Relaxed point defects in Cd2ZnMgS4 (I-4)

Each is one defect in a periodic cell, named by the atoms that it adds and removes. Nearby atoms may have rearranged, and its site needn't be the most stable one. Unless it was free, the lattice is the bulk crystal's, which may come from another functional.

One Zn vacancy (Cd32Mg16S64Zn15, charge -2), relaxed in r2SCAN+rVV10:
127
Lattice="0 -11.3729 -11.2959 -11.3729 0 -11.2959 11.3729 0 -11.2959" pbc="T T T"
Cd 0.001 -11.37 -33.836
Mg -2.795 -11.322 -31.014
Cd -0.066 -8.605 -30.991
S -1.327 -10.158 -29.574
Cd -2.77 -8.623 -28.313
Zn -5.653 -11.37 -28.233
Cd 2.76 -8.594 -28.174
Zn 0.006 -5.716 -28.24
S -4.388 -9.996 -26.851
S 1.228 -10.029 -26.902
S -1.285 -7.081 -26.867
Cd 2.774 -11.306 -25.494
Mg 0.054 -8.576 -25.456
Cd 8.524 -11.367 -25.41
Mg -5.666 -8.541 -25.421
Mg 5.672 -8.525 -25.414
Cd -2.825 -5.708 -25.438
Cd 2.85 -5.711 -25.426
Mg 0.004 -2.845 -25.406
S -7.148 -9.808 -23.967
S -1.472 -9.81 -23.979
S 4.222 -9.822 -23.964
S -4.215 -7.242 -23.963
S 1.467 -7.238 -23.957
S -1.473 -4.131 -23.97
Cd 5.685 -11.368 -22.599
Zn -8.539 -8.538 -22.579
Zn -2.827 -8.539 -22.6
Zn 2.853 -8.527 -22.595
Cd 0.006 -5.681 -22.594
Zn -2.83 -2.83 -22.579
Zn 2.847 -2.848 -22.582
S -9.808 -9.898 -21.202
S -4.128 -9.903 -21.213
S 1.554 -9.915 -21.221
S 7.241 -9.914 -21.221
S -7.24 -7.148 -21.218
S -1.561 -7.143 -21.212
S 4.137 -7.146 -21.204
S -4.129 -4.222 -21.218
S 1.552 -4.223 -21.216
S -1.564 -1.47 -21.202
Mg 2.849 -11.369 -19.769
Cd -5.704 -8.544 -19.755
Cd 0.008 -8.522 -19.78
Cd 5.713 -8.523 -19.761
Mg -8.538 -5.704 -19.754
Mg -2.831 -5.667 -19.755
Mg 2.847 -5.668 -19.761
Mg 8.528 -5.704 -19.759
Cd -5.665 -2.828 -19.753
Cd 5.662 -2.849 -19.763
Cd 0.069 -2.767 -19.7
Mg 2.796 -0.047 -19.72
S -7.073 -10.083 -18.314
S -1.375 -10.083 -18.32
S 4.316 -10.086 -18.318
S -9.998 -6.982 -18.328
S -4.309 -6.969 -18.327
S 1.38 -6.973 -18.316
S 7.074 -6.979 -18.295
S -7.061 -4.402 -18.325
S -1.371 -4.389 -18.33
S 4.304 -4.396 -18.298
S -4.297 -1.289 -18.313
S 1.329 -1.214 -18.28
Cd 2.856 -8.523 -16.951
Cd 2.775 -2.751 -17.023
Cd 8.521 -2.848 -16.953
Zn 0.002 -11.372 -16.941
Cd -2.846 -8.518 -16.945
Zn -5.683 -5.685 -16.937
Zn 0 -5.653 -16.946
Zn 5.689 -5.686 -16.946
Cd -8.522 -2.852 -16.943
Cd -2.753 -2.777 -16.879
Zn 5.659 -0.001 -16.939
S -4.398 -9.988 -15.568
S 1.291 -9.99 -15.565
S -6.972 -7.072 -15.586
S -1.284 -7.062 -15.568
S 4.406 -7.068 -15.558
S -10.085 -4.308 -15.565
S -4.396 -4.297 -15.585
S 1.292 -4.291 -15.573
S 6.973 -4.305 -15.559
S -6.971 -1.382 -15.566
S 4.393 -1.378 -15.561
S -1.222 -1.345 -15.603
Mg -0.048 -2.799 -14.159
Cd -2.766 -0.07 -14.193
Mg -0.002 -8.525 -14.111
Cd -2.846 -5.661 -14.131
Cd 2.831 -5.665 -14.144
Mg -5.669 -2.846 -14.117
Mg 5.67 -2.832 -14.127
Cd -8.521 -0.004 -14.113
S -1.462 -9.82 -12.664
S -4.217 -7.237 -12.679
S 1.475 -7.239 -12.675
S -7.153 -4.134 -12.678
S -1.462 -4.135 -12.66
S 4.22 -4.13 -12.668
S -4.219 -1.551 -12.667
S 1.48 -1.563 -12.685
S 7.151 -1.563 -12.673
S -9.91 -1.55 -12.663
Cd 0.004 -0.001 -11.354
Zn -2.842 -8.522 -11.285
Cd -5.684 -5.685 -11.299
Cd -0.001 -5.691 -11.295
Cd 5.689 -5.686 -11.301
Zn -2.848 -2.845 -11.298
Zn 2.835 -2.832 -11.304
Cd -5.68 -0.003 -11.303
S -1.548 -7.148 -9.918
S -4.133 -4.226 -9.907
S 1.567 -4.228 -9.917
S -7.238 -1.457 -9.925
S -1.549 -1.457 -9.925
S 4.134 -1.467 -9.916
Cd -0.002 -2.851 -8.483
Mg -2.845 -0.003 -8.475
S -1.375 -4.399 -7.02
S -4.312 -1.286 -7.024
S 1.378 -1.29 -7.023
S -1.288 -1.381 -4.27
